Relaxed structures from a DFT study of interstitial H near the interface of SiO2 on the polar faces of 4H-SiC

They can include metastable forms and reference structures, such as a clean host or a free molecule. Learned potentials proposed many of the starting structures, and made any amorphous part.

A periodic cell (C91H9O63Si120, net moment 1 μB), relaxed in HSE06:
283
Lattice="11.0972 0 0 -0.4268 11.089 0 -0.8096 0.6209 25.9901" pbc="T T T"
C 3.172 7.606 0.646
C 4.936 1.652 0.684
C 6.171 6.844 0.686
C 8.273 9.055 0.718
C 10.86 0.124 0.8
C 7.972 1.061 0.761
C 1.898 2.381 0.816
C 10.026 3.064 0.831
C 7.039 3.901 0.804
C 0.975 5.307 0.775
C 9.196 6.081 0.818
C 0.188 8.296 0.827
C 5.311 9.816 0.804
C 2.329 10.562 0.788
C 4.042 4.62 0.968
Si 2.731 5.87 1.292
Si 4.886 8.074 1.336
Si 7.036 10.339 1.303
Si 1.468 0.661 1.417
Si 6.602 2.189 1.377
Si 3.625 2.865 1.353
Si 0.618 3.583 1.429
Si 8.746 4.333 1.414
Si 5.766 5.135 1.365
Si 7.862 7.331 1.352
Si 1.905 8.818 1.364
Si 9.985 9.51 1.399
Si 4.044 11.047 1.385
Si 9.64 1.375 1.531
Si -0.223 6.593 1.469
C 2.736 5.86 3.217
C 7.879 7.325 3.242
C 4.885 8.067 3.226
C 7.037 10.319 3.216
C 1.474 0.666 3.294
C 6.6 2.157 3.263
C 3.619 2.874 3.258
C 0.626 3.612 3.302
C 8.742 4.365 3.287
C 5.752 5.122 3.261
C -0.221 6.579 3.32
C 1.909 8.806 3.254
C 10.002 9.526 3.279
C 4.041 11.036 3.266
C 9.607 1.393 3.362
Si 6.595 8.574 3.849
Si 6.175 0.433 3.885
Si 3.187 1.163 3.91
Si 8.304 2.639 3.913
Si 5.318 3.389 3.886
Si 2.343 4.125 3.876
Si 10.45 4.848 3.919
Si 7.454 5.605 3.891
Si 4.455 6.346 3.863
Si 1.489 7.086 3.902
Si 9.58 7.81 3.906
Si 3.614 9.304 3.88
Si 0.621 10.027 3.902
Si 8.729 10.754 3.921
Si 0.216 1.896 3.95
C 6.592 8.567 5.749
C 6.172 0.419 5.775
C 3.186 1.163 5.799
C 0.205 1.897 5.82
C 8.301 2.635 5.791
C 5.32 3.382 5.777
C 2.346 4.125 5.774
C 10.447 4.852 5.794
C 7.453 5.602 5.775
C 4.458 6.346 5.758
C 1.489 7.081 5.784
C 9.584 7.811 5.787
C 3.611 9.302 5.775
C 0.622 10.029 5.794
C 8.726 10.756 5.798
Si 1.482 0.665 6.428
Si 9.581 1.396 6.403
Si 6.591 2.138 6.4
Si 3.617 2.889 6.413
Si 0.642 3.629 6.404
Si 8.732 4.364 6.395
Si 5.737 5.115 6.383
Si 2.764 5.848 6.407
Si -0.219 6.583 6.393
Si 7.867 7.333 6.383
Si 4.889 8.069 6.39
Si 1.909 8.803 6.411
Si 10.011 9.533 6.416
Si 7.017 10.278 6.412
Si 4.042 11.021 6.414
C 1.479 0.669 8.311
C 9.577 1.39 8.272
C 6.585 2.126 8.277
C 3.617 2.884 8.304
C 0.644 3.628 8.275
C 8.732 4.358 8.268
C 5.73 5.115 8.261
C 2.761 5.845 8.297
C -0.214 6.585 8.263
C 7.862 7.337 8.255
C 4.891 8.068 8.28
C 1.909 8.802 8.295
C 10.012 9.536 8.298
C 7.016 10.28 8.302
C 4.039 11.018 8.305
Si 9.162 6.117 8.841
Si 7.876 0.918 8.932
Si 1.911 2.401 8.936
Si 10.039 3.105 8.861
Si 6.992 3.858 8.851
Si 4.037 4.609 8.928
Si 1.051 5.348 8.921
Si 6.165 6.834 8.905
Si 3.192 7.572 8.925
Si 0.199 8.303 8.916
Si 8.298 9.048 8.919
Si 5.312 9.784 8.939
Si 2.334 10.525 8.932
Si -0.664 11.266 8.924
Si 4.887 1.649 8.954
C 10.047 3.09 10.715
C 6.981 3.846 10.698
C 9.16 6.121 10.685
C 7.877 0.921 10.839
C 1.908 2.407 10.833
C 4.041 4.607 10.825
C 1.049 5.343 10.82
C 6.165 6.831 10.799
C 3.195 7.576 10.82
C 0.194 8.296 10.803
C 8.295 9.045 10.81
C 5.31 9.784 10.84
C 2.329 10.525 10.816
C -0.67 11.273 10.812
C 4.883 1.645 10.876
Si 8.73 4.353 11.101
Si 1.471 0.675 11.415
Si 0.597 3.618 11.448
Si 5.771 5.092 11.399
Si 2.767 5.85 11.433
Si -0.259 6.56 11.404
Si 7.881 7.298 11.402
Si 1.898 8.8 11.427
Si 10.012 9.541 11.408
Si 9.585 1.424 11.465
Si 6.605 2.163 11.464
Si 3.605 2.895 11.493
Si 4.899 8.062 11.476
Si 7.02 10.279 11.453
Si 4.022 10.995 11.496
C 8.735 4.334 12.822
C 1.473 0.673 13.268
C 5.816 5.08 13.28
C 2.788 5.865 13.313
C -0.288 6.527 13.303
C 7.899 7.265 13.295
C 1.877 8.793 13.3
C 10.013 9.553 13.275
C 7.018 10.276 13.338
C 9.579 1.448 13.437
C 6.617 2.176 13.397
C 3.585 2.912 13.439
C 0.558 3.616 13.381
C 4.914 8.055 13.417
C 4.016 10.975 13.42
Si 10.195 4.785 13.842
Si 7.638 5.432 13.802
Si 8.355 2.878 13.882
Si 4.545 6.295 13.916
Si 1.425 7.062 13.881
Si 9.594 7.81 13.86
Si 0.615 10.041 13.887
Si 8.727 10.77 13.94
Si 6.168 0.425 13.976
Si 3.155 1.144 13.966
Si 0.223 1.871 13.989
Si 5.34 3.414 13.965
Si 2.255 4.193 13.95
Si 6.66 8.522 13.969
Si 3.549 9.208 14.056
C 8.726 4.4 15.138
H 1.281 7.126 15.328
O 2.017 4.52 15.529
O 9.532 7.941 15.491
O 0.665 10.208 15.53
O 6.077 0.428 15.591
O 2.938 1.029 15.596
O 0.418 1.655 15.649
O 5.465 3.632 15.598
O 4.738 6.16 15.55
O 6.982 8.556 15.6
O 8.729 10.506 15.569
O 3.309 8.919 15.675
Si 8.475 8.998 16.138
Si 1.513 0.54 16.22
H 8.715 4.44 16.223
Si 5.114 4.913 16.524
H 10.352 1.75 17.047
Si 2.323 5.13 16.981
O 2.371 6.741 17.11
Si 3.026 8.235 17.138
Si 6.189 0.748 17.154
O 7.412 1.772 17.363
O 3.787 4.582 17.389
O 4.85 1.481 17.698
O 6.193 5.279 17.661
O 8.713 8.949 17.709
O 1.187 11.476 17.82
O 9.98 1.535 17.912
O 1.269 4.384 17.949
O 4.466 8.194 17.864
O 5.999 10.412 17.895
O 2.022 9.086 18.082
Si 8.595 2.17 18.385
O 8.7 3.795 18.474
O 8.881 6.494 18.733
Si 5.519 9.085 18.693
Si 8.344 8.007 18.963
Si 1.439 10.318 18.956
Si 4.452 2.231 19.077
O 2.87 2.543 19.118
O 6.734 8.097 19.083
Si 1.703 3.628 19.314
Si 5.806 5.051 19.257
O 5.323 3.525 19.409
Si 8.647 5.068 19.475
H 4.811 5.995 19.748
O 0.034 10.038 19.692
O 8.2 1.524 19.815
O 0.419 2.949 20.02
O 7.17 5.171 20.125
O 4.843 9.594 20.059
O 4.876 1.206 20.24
O 2.477 10.657 20.177
O 2.232 4.835 20.253
O 9.019 8.61 20.286
O 9.756 4.846 20.624
Si 4.02 10.819 20.695
Si 10.059 9.704 20.853
Si -0.481 3.603 21.209
Si 8.69 1.218 21.316
O 9.213 10.992 21.346
O 1.017 6.79 21.58
Si 1.726 5.342 21.685
O 9.613 2.481 21.774
O -0.275 9.031 22.119
O 7.351 1.047 22.237
O 0.61 4.265 22.244
O 4.492 10.834 22.251
O 3.081 5.48 22.536
Si 0.225 7.625 22.715
Si 6.039 0.58 23.097
O 10.04 6.751 23.216
O 5.242 1.768 23.849
Si 3.768 5.369 23.976
O 1.262 7.814 23.951
O 8.877 4.475 24.15
O 5.252 6.048 24.105
O 3.987 8.206 24.284
O 6.704 8.335 24.296
O 6.141 10.753 24.314
O 2.664 1.559 24.39
O 9.806 2.071 24.37
O 3.902 3.838 24.361
O 2.349 10.07 24.37
O 8.697 10.451 24.363
O 0.013 11.261 24.376
Si 9.635 5.89 24.511
Si 4.047 2.309 24.787
Si 5.378 7.526 24.797
Si 2.469 8.512 24.775
H 2.837 5.996 24.917
Si 7.297 9.765 24.854
Si 1.518 11.311 24.937
Si 9.653 11.663 24.93
Si 8.826 3.142 25.098
O -0.059 5.698 25.344
O 7.481 2.153 25.377
O 8.58 6.777 25.374
H 1.043 3.02 25.71
H 6.235 4.533 25.699
H -0.649 8.868 25.722
H 4.472 10.457 25.702

A periodic cell (C91H9O63Si120, charge -1), relaxed in HSE06:
283
Lattice="11.0972 0 0 -0.4268 11.089 0 -0.8096 0.6209 25.9901" pbc="T T T"
C 4.071 4.635 0.515
C 4.934 1.622 0.67
C 9.959 3.034 0.656
C 0.991 5.31 0.749
C 6.175 6.849 0.738
C 3.172 7.619 0.663
C 10.873 0.095 0.799
C 1.885 2.371 0.767
C 7.025 3.846 0.795
C 9.196 6.053 0.797
C 0.193 8.28 0.84
C 8.287 9.028 0.78
C 5.322 9.789 0.836
C 2.325 10.563 0.81
C 7.889 0.874 0.881
Si 3.634 2.887 1.243
Si 2.766 5.844 1.205
Si 6.653 2.081 1.344
Si 0.569 3.559 1.331
Si 5.753 5.101 1.31
Si 1.454 0.658 1.417
Si 9.532 1.323 1.386
Si 8.73 4.294 1.354
Si 7.875 7.314 1.372
Si 4.89 8.07 1.368
Si 1.899 8.815 1.375
Si 9.991 9.495 1.418
Si 7.034 10.313 1.404
Si 4.055 11.031 1.388
Si -0.221 6.575 1.457
C 2.756 5.829 3.147
C 3.617 2.886 3.171
C 0.603 3.595 3.23
C 8.738 4.333 3.244
C 5.729 5.093 3.211
C 1.473 0.659 3.288
C 9.607 1.379 3.289
C 6.58 2.136 3.261
C -0.225 6.559 3.307
C 7.882 7.292 3.258
C 4.878 8.047 3.25
C 1.909 8.794 3.259
C 10.007 9.509 3.294
C 7.021 10.24 3.301
C 4.041 11.021 3.267
Si 5.313 3.365 3.848
Si 2.329 4.106 3.808
Si 4.451 6.319 3.839
Si 6.18 0.409 3.886
Si 3.189 1.166 3.865
Si 0.191 1.882 3.901
Si 8.298 2.603 3.868
Si 10.437 4.823 3.879
Si 7.445 5.566 3.852
Si 1.497 7.058 3.86
Si 9.58 7.792 3.904
Si 6.592 8.532 3.885
Si 3.613 9.292 3.882
Si 0.62 10.017 3.897
Si 8.723 10.748 3.9
C 2.335 4.11 5.727
C 7.444 5.574 5.75
C 4.452 6.325 5.742
C 6.167 0.403 5.778
C 3.186 1.161 5.769
C 0.199 1.887 5.788
C 8.298 2.616 5.764
C 5.308 3.369 5.754
C 10.441 4.834 5.765
C 1.493 7.06 5.755
C 9.583 7.794 5.786
C 6.587 8.532 5.776
C 3.611 9.289 5.777
C 0.625 10.018 5.789
C 8.729 10.746 5.789
Si 1.48 0.661 6.397
Si 9.579 1.385 6.378
Si 6.586 2.126 6.372
Si 3.611 2.882 6.382
Si 0.636 3.614 6.371
Si 8.728 4.341 6.365
Si 5.73 5.094 6.361
Si 2.76 5.827 6.378
Si -0.218 6.563 6.367
Si 7.865 7.304 6.373
Si 4.883 8.047 6.385
Si 1.909 8.786 6.393
Si 10.009 9.522 6.4
Si 7.017 10.261 6.396
Si 4.038 11.014 6.396
C 8.732 4.347 8.249
C 5.728 5.103 8.247
C -0.212 6.571 8.246
C 7.864 7.318 8.248
C 1.478 0.663 8.291
C 9.576 1.383 8.255
C 6.582 2.119 8.26
C 3.613 2.878 8.284
C 0.644 3.62 8.253
C 2.759 5.831 8.279
C 4.884 8.052 8.279
C 1.907 8.786 8.284
C 10.01 9.525 8.286
C 7.014 10.269 8.291
C 4.034 11.012 8.293
Si 10.04 3.097 8.841
Si 6.992 3.848 8.832
Si 9.164 6.104 8.824
Si 7.873 0.909 8.909
Si 4.883 1.645 8.934
Si 1.909 2.395 8.914
Si 4.034 4.6 8.912
Si 1.053 5.338 8.905
Si 6.165 6.821 8.891
Si 3.187 7.555 8.916
Si 0.196 8.291 8.897
Si 8.294 9.036 8.903
Si 5.309 9.775 8.922
Si 2.331 10.515 8.911
Si -0.666 11.258 8.899
C 10.052 3.088 10.702
C 6.983 3.841 10.683
C 9.164 6.115 10.672
C 7.875 0.915 10.82
C 1.907 2.407 10.818
C 4.039 4.605 10.82
C 1.053 5.34 10.815
C 6.166 6.822 10.787
C 3.192 7.56 10.82
C 0.191 8.289 10.787
C 8.29 9.04 10.799
C 5.308 9.777 10.828
C 2.328 10.519 10.799
C -0.671 11.268 10.79
C 4.88 1.645 10.863
Si 8.732 4.348 11.084
Si 1.471 0.673 11.387
Si 9.583 1.419 11.438
Si 6.605 2.157 11.444
Si 0.603 3.62 11.44
Si 5.772 5.085 11.384
Si -0.258 6.557 11.393
Si 7.882 7.293 11.385
Si 1.896 8.793 11.407
Si 10.009 9.537 11.385
Si 7.015 10.277 11.441
Si 3.601 2.897 11.487
Si 2.766 5.839 11.451
Si 4.901 8.051 11.46
Si 4.023 10.994 11.475
C 8.738 4.335 12.807
C 1.473 0.68 13.239
C 5.819 5.074 13.264
C -0.287 6.531 13.295
C 7.9 7.264 13.281
C 1.877 8.794 13.278
C 10.01 9.554 13.252
C 7.013 10.281 13.335
C 9.575 1.449 13.408
C 6.621 2.173 13.376
C 3.583 2.92 13.445
C 0.563 3.63 13.386
C 2.788 5.857 13.36
C 4.92 8.047 13.4
C 4.021 10.98 13.4
Si 10.193 4.79 13.833
Si 7.638 5.431 13.785
Si 9.593 7.814 13.846
Si 0.613 10.046 13.849
Si 3.158 1.149 13.939
Si 0.214 1.88 13.947
Si 8.355 2.878 13.862
Si 4.565 6.291 13.928
Si 1.42 7.071 13.887
Si 8.726 10.773 13.921
Si 6.165 0.436 13.986
Si 5.349 3.407 13.951
Si 2.247 4.191 14.026
Si 6.661 8.523 13.955
Si 3.556 9.213 14.013
C 8.723 4.4 15.123
H 1.253 7.152 15.333
O 9.529 7.953 15.476
O 0.652 10.231 15.484
O 6.04 0.5 15.607
O 2.936 1.048 15.567
O 0.399 1.686 15.601
O 5.512 3.603 15.582
O 1.995 4.468 15.642
O 4.837 6.144 15.556
O 6.982 8.559 15.585
O 3.341 8.939 15.625
O 8.728 10.514 15.552
Si 1.493 0.573 16.149
Si 8.472 9.008 16.127
H 8.709 4.44 16.208
Si 5.2 4.882 16.522
O 2.482 6.738 17.036
H 10.39 1.808 17.058
Si 2.418 5.13 17.067
Si 3.03 8.263 17.077
Si 6.229 0.754 17.186
O 7.435 1.811 17.365
O 3.885 4.549 17.39
O 1.552 0.449 17.738
O 6.277 5.194 17.678
O 8.716 8.961 17.696
O 6.124 10.39 17.832
O 4.909 1.369 17.906
O 10.012 1.593 17.918
O 4.436 8.286 17.856
O 1.898 9.069 17.897
O 1.525 4.624 18.309
Si 8.621 2.22 18.386
O 8.756 3.843 18.485
O 8.92 6.537 18.734
Si 5.545 9.123 18.666
Si 1.341 10.307 18.778
Si 8.335 8.032 18.957
O 6.721 8.079 19.042
Si 4.548 2.15 19.291
O 3.014 2.649 19.286
Si 5.892 4.956 19.279
O 5.525 3.401 19.5
Si 8.713 5.115 19.49
O -0.063 10.027 19.508
Si 1.938 3.78 19.644
H 4.831 5.851 19.728
O 8.234 1.576 19.813
O 2.415 10.655 19.91
O 4.888 9.678 20.007
O 7.237 5.202 20.146
O 0.584 3.095 20.187
O 8.962 8.667 20.291
O 4.776 1.136 20.524
O 9.83 4.931 20.632
Si 3.84 10.693 20.681
O 2.508 4.76 20.833
Si 10.06 9.752 20.764
Si 8.773 1.294 21.303
Si -0.428 3.713 21.295
O 9.288 11.064 21.298
O 1.143 6.805 21.747
O 9.681 2.551 21.761
O -0.156 9.114 21.96
Si 1.756 5.357 22.151
O 3.787 10.168 22.172
O 7.483 1.171 22.264
O 0.519 4.335 22.462
Si 0.276 7.769 22.717
H 3.296 10.516 22.919
O 10.043 6.986 23.214
O 2.638 5.577 23.484
Si 6.773 1.372 23.717
O 5.167 1.506 23.819
O 9.2 4.575 23.944
O 1.198 8.066 24.007
O 7.368 2.775 24.307
O 4.155 3.724 24.252
O 5.143 6.039 24.344
O 3.942 8.187 24.326
O 6.607 8.452 24.332
O 2.632 1.622 24.394
O 9.748 1.958 24.364
O 2.477 10.185 24.444
O 8.859 10.27 24.423
O 6.486 11.02 24.422
O 0.062 11.255 24.359
Si 9.712 6.02 24.458
Si 3.742 5.212 24.623
Si 4.093 2.225 24.785
Si 8.846 3.245 24.811
Si 2.474 8.602 24.824
Si 5.343 7.568 24.871
Si 7.372 9.788 24.928
Si 1.531 11.368 24.979
Si 9.695 11.588 24.952
O 0.001 5.861 25.305
O 8.54 6.731 25.341
H 1.013 2.965 25.662
H 6.247 4.441 25.692
H -0.645 8.87 25.736
H 4.551 10.457 25.733

A periodic cell (C91H8O63Si120), relaxed in r2SCAN:
282
Lattice="11.0972 0 0 -0.4268 11.089 0 -0.8096 0.6209 25.9901" pbc="T T T"
C 4.079 4.635 0.485
C 4.929 1.614 0.627
C 9.974 3.034 0.639
C 3.173 7.608 0.634
C 1.884 2.373 0.734
C 0.99 5.31 0.722
C 6.184 6.851 0.703
C 10.871 0.084 0.75
C 7.03 3.856 0.766
C 9.2 6.05 0.773
C 0.196 8.278 0.805
C 8.303 9.007 0.769
C 5.31 9.776 0.804
C 2.318 10.567 0.778
C 7.882 0.871 1.08
Si 3.628 2.895 1.209
Si 2.769 5.845 1.174
Si 6.574 2.147 1.331
Si 0.589 3.569 1.316
Si 8.738 4.299 1.335
Si 5.747 5.114 1.284
Si 4.876 8.05 1.339
Si 1.908 8.811 1.342
Si 1.467 0.657 1.385
Si 9.634 1.345 1.379
Si -0.215 6.575 1.429
Si 7.877 7.292 1.359
Si 10.006 9.483 1.401
Si 7.01 10.204 1.394
Si 4.04 11.022 1.36
C 3.618 2.883 3.142
C 2.754 5.824 3.124
C 6.592 2.123 3.241
C 0.605 3.593 3.21
C 8.741 4.332 3.221
C 5.732 5.092 3.186
C 7.883 7.288 3.24
C 4.879 8.043 3.225
C 1.909 8.791 3.232
C 4.04 11.017 3.241
C 1.469 0.657 3.258
C 9.592 1.371 3.27
C -0.224 6.558 3.279
C 10.011 9.506 3.271
C 7.024 10.25 3.283
Si 3.187 1.164 3.849
Si 5.301 3.375 3.831
Si 2.333 4.107 3.797
Si 7.445 5.564 3.844
Si 4.447 6.315 3.826
Si 1.499 7.056 3.845
Si 6.164 0.401 3.881
Si 0.207 1.885 3.887
Si 8.302 2.615 3.864
Si 10.442 4.827 3.868
Si 9.585 7.786 3.893
Si 6.586 8.511 3.873
Si 3.61 9.285 3.867
Si 0.627 10.012 3.884
Si 8.734 10.733 3.898
C 8.298 2.615 5.749
C 5.312 3.363 5.732
C 2.336 4.106 5.713
C 10.441 4.834 5.749
C 7.445 5.573 5.736
C 4.454 6.322 5.727
C 1.493 7.058 5.74
C 6.168 0.401 5.763
C 3.184 1.157 5.75
C 0.193 1.884 5.768
C 9.585 7.792 5.771
C 6.589 8.535 5.758
C 3.61 9.286 5.76
C 0.625 10.015 5.773
C 8.729 10.745 5.775
Si 1.48 0.656 6.393
Si 9.579 1.384 6.38
Si 6.587 2.124 6.373
Si 3.609 2.878 6.377
Si 0.635 3.615 6.367
Si 8.73 4.343 6.364
Si 5.732 5.094 6.358
Si 2.76 5.825 6.375
Si -0.215 6.562 6.367
Si 7.87 7.302 6.371
Si 4.88 8.045 6.381
Si 1.909 8.782 6.389
Si 10.014 9.518 6.399
Si 7.017 10.259 6.398
Si 4.034 11.01 6.393
C 9.576 1.383 8.249
C 0.642 3.618 8.245
C 8.732 4.346 8.239
C 5.728 5.099 8.239
C -0.213 6.569 8.241
C 7.864 7.317 8.241
C 1.477 0.662 8.28
C 6.583 2.118 8.253
C 3.614 2.877 8.274
C 2.758 5.829 8.271
C 4.885 8.051 8.27
C 1.906 8.785 8.276
C 10.01 9.524 8.278
C 7.015 10.268 8.284
C 4.034 11.01 8.284
Si 10.038 3.098 8.847
Si 6.994 3.848 8.838
Si 9.164 6.102 8.83
Si 7.873 0.907 8.914
Si 4.883 1.643 8.936
Si 1.909 2.394 8.916
Si 4.034 4.599 8.915
Si 1.053 5.337 8.908
Si 6.164 6.819 8.893
Si 3.187 7.553 8.919
Si 0.197 8.29 8.901
Si 8.295 9.035 8.907
Si 5.308 9.773 8.925
Si 2.33 10.514 8.913
Si -0.666 11.257 8.903
C 10.049 3.09 10.705
C 6.985 3.841 10.687
C 9.162 6.113 10.676
C 7.875 0.915 10.82
C 1.907 2.407 10.816
C 4.038 4.605 10.82
C 1.052 5.34 10.816
C 6.166 6.821 10.787
C 3.192 7.56 10.82
C 0.191 8.29 10.788
C 8.291 9.039 10.799
C 5.308 9.776 10.827
C 2.327 10.519 10.798
C -0.671 11.268 10.79
C 4.88 1.645 10.861
Si 8.731 4.348 11.107
Si 1.471 0.673 11.398
Si 9.582 1.42 11.448
Si 5.771 5.085 11.396
Si -0.258 6.557 11.405
Si 7.881 7.292 11.398
Si 1.896 8.793 11.419
Si 10.009 9.537 11.397
Si 6.605 2.156 11.455
Si 3.6 2.897 11.496
Si 0.604 3.62 11.45
Si 2.766 5.839 11.463
Si 4.901 8.05 11.47
Si 7.015 10.276 11.452
Si 4.023 10.993 11.484
C 8.737 4.337 12.829
C 1.474 0.681 13.246
C 5.816 5.073 13.274
C -0.288 6.535 13.307
C 7.899 7.268 13.293
C 1.877 8.795 13.289
C 10.01 9.556 13.262
C 7.013 10.281 13.342
C 9.577 1.449 13.415
C 6.619 2.171 13.384
C 3.583 2.919 13.449
C 0.564 3.63 13.393
C 2.787 5.858 13.371
C 4.919 8.047 13.407
C 4.021 10.979 13.405
Si 7.635 5.434 13.808
Si 8.353 2.875 13.885
Si 10.195 4.791 13.856
Si 4.564 6.292 13.947
Si 1.42 7.074 13.906
Si 9.592 7.818 13.865
Si 0.614 10.048 13.866
Si 8.726 10.777 13.936
Si 6.163 0.433 14.001
Si 3.16 1.149 13.951
Si 0.215 1.881 13.962
Si 5.347 3.405 13.966
Si 2.247 4.19 14.041
Si 6.658 8.525 13.973
Si 3.558 9.213 14.031
C 8.721 4.4 15.154
H 1.251 7.158 15.351
O 9.524 7.962 15.494
O 0.654 10.236 15.5
O 6.037 0.487 15.619
O 2.942 1.052 15.577
O 0.399 1.691 15.614
O 5.512 3.597 15.596
O 4.84 6.144 15.572
O 6.976 8.567 15.603
O 3.352 8.934 15.639
O 8.726 10.528 15.567
O 1.996 4.465 15.655
Si 1.497 0.58 16.172
H 8.704 4.439 16.24
Si 8.467 9.021 16.152
Si 5.203 4.878 16.542
H 10.39 1.772 17.123
Si 2.418 5.125 17.087
O 2.487 6.734 17.056
Si 3.031 8.266 17.103
Si 6.22 0.744 17.204
O 7.423 1.818 17.369
O 3.886 4.539 17.407
O 6.288 5.194 17.691
O 8.721 8.984 17.718
O 1.553 0.474 17.757
O 4.896 1.362 17.91
O 4.429 8.293 17.893
O 1.881 9.08 17.888
O 6.132 10.385 17.854
O 9.991 1.548 17.974
O 1.516 4.602 18.318
Si 8.601 2.214 18.404
O 8.769 3.835 18.5
O 8.922 6.544 18.731
Si 5.542 9.129 18.712
Si 1.372 10.327 18.795
Si 8.334 8.039 18.97
O 6.723 8.069 19.055
Si 4.556 2.123 19.317
O 3.016 2.625 19.305
Si 5.895 4.95 19.293
O 5.525 3.396 19.503
Si 8.717 5.123 19.489
O -0.046 10.048 19.513
Si 1.937 3.751 19.649
H 4.838 5.85 19.74
O 8.181 1.585 19.84
O 2.468 10.672 19.889
O 4.92 9.683 20.065
O 0.576 3.077 20.206
O 7.246 5.196 20.161
O 8.97 8.677 20.305
O 4.82 1.131 20.55
O 9.843 4.958 20.633
O 2.5 4.745 20.839
Si 10.072 9.771 20.756
Si 3.849 10.684 20.785
Si 8.775 1.303 21.305
Si -0.436 3.727 21.293
O 9.3 11.087 21.306
O 1.141 6.816 21.727
O 9.642 2.588 21.773
O -0.158 9.146 21.972
Si 1.744 5.365 22.135
O 7.522 1.148 22.336
O 3.7 10.248 22.276
O 0.499 4.353 22.479
Si 0.273 7.787 22.688
O 10.028 6.995 23.172
O 2.635 5.593 23.472
Si 6.764 1.37 23.734
O 5.172 1.505 23.802
O 9.137 4.588 23.917
O 1.167 8.056 24.01
O 4.167 3.729 24.223
O 9.779 1.974 24.333
O 5.184 6.023 24.321
O 3.925 8.126 24.292
O 6.572 8.516 24.289
O 0.065 11.221 24.315
O 2.599 1.64 24.37
Si 9.695 6.036 24.41
O 8.844 10.27 24.364
O 7.364 2.702 24.5
O 2.504 10.17 24.506
Si 3.755 5.223 24.58
Si 4.066 2.222 24.722
O 6.533 11.148 24.666
Si 8.879 3.255 24.794
Si 5.343 7.568 24.824
Si 2.471 8.596 24.776
Si 7.379 9.794 24.921
Si 1.542 11.349 24.925
Si 9.707 11.579 24.885
O -0.023 5.826 25.267
O 8.524 6.761 25.302
H 1.01 2.974 25.628
H 6.24 4.456 25.662
H -0.638 8.866 25.7
H 4.524 10.432 25.7
